Relaxed crystal structures

HfS (P-6m2), relaxed in PBEsol:
{"group": "P-6m2", "cell": {"a": 3.357, "c": 3.409}, "sites": [["Hf", "1a", 0, 0, 0], ["S", "1d", "1/3", "2/3", 0.5]]}
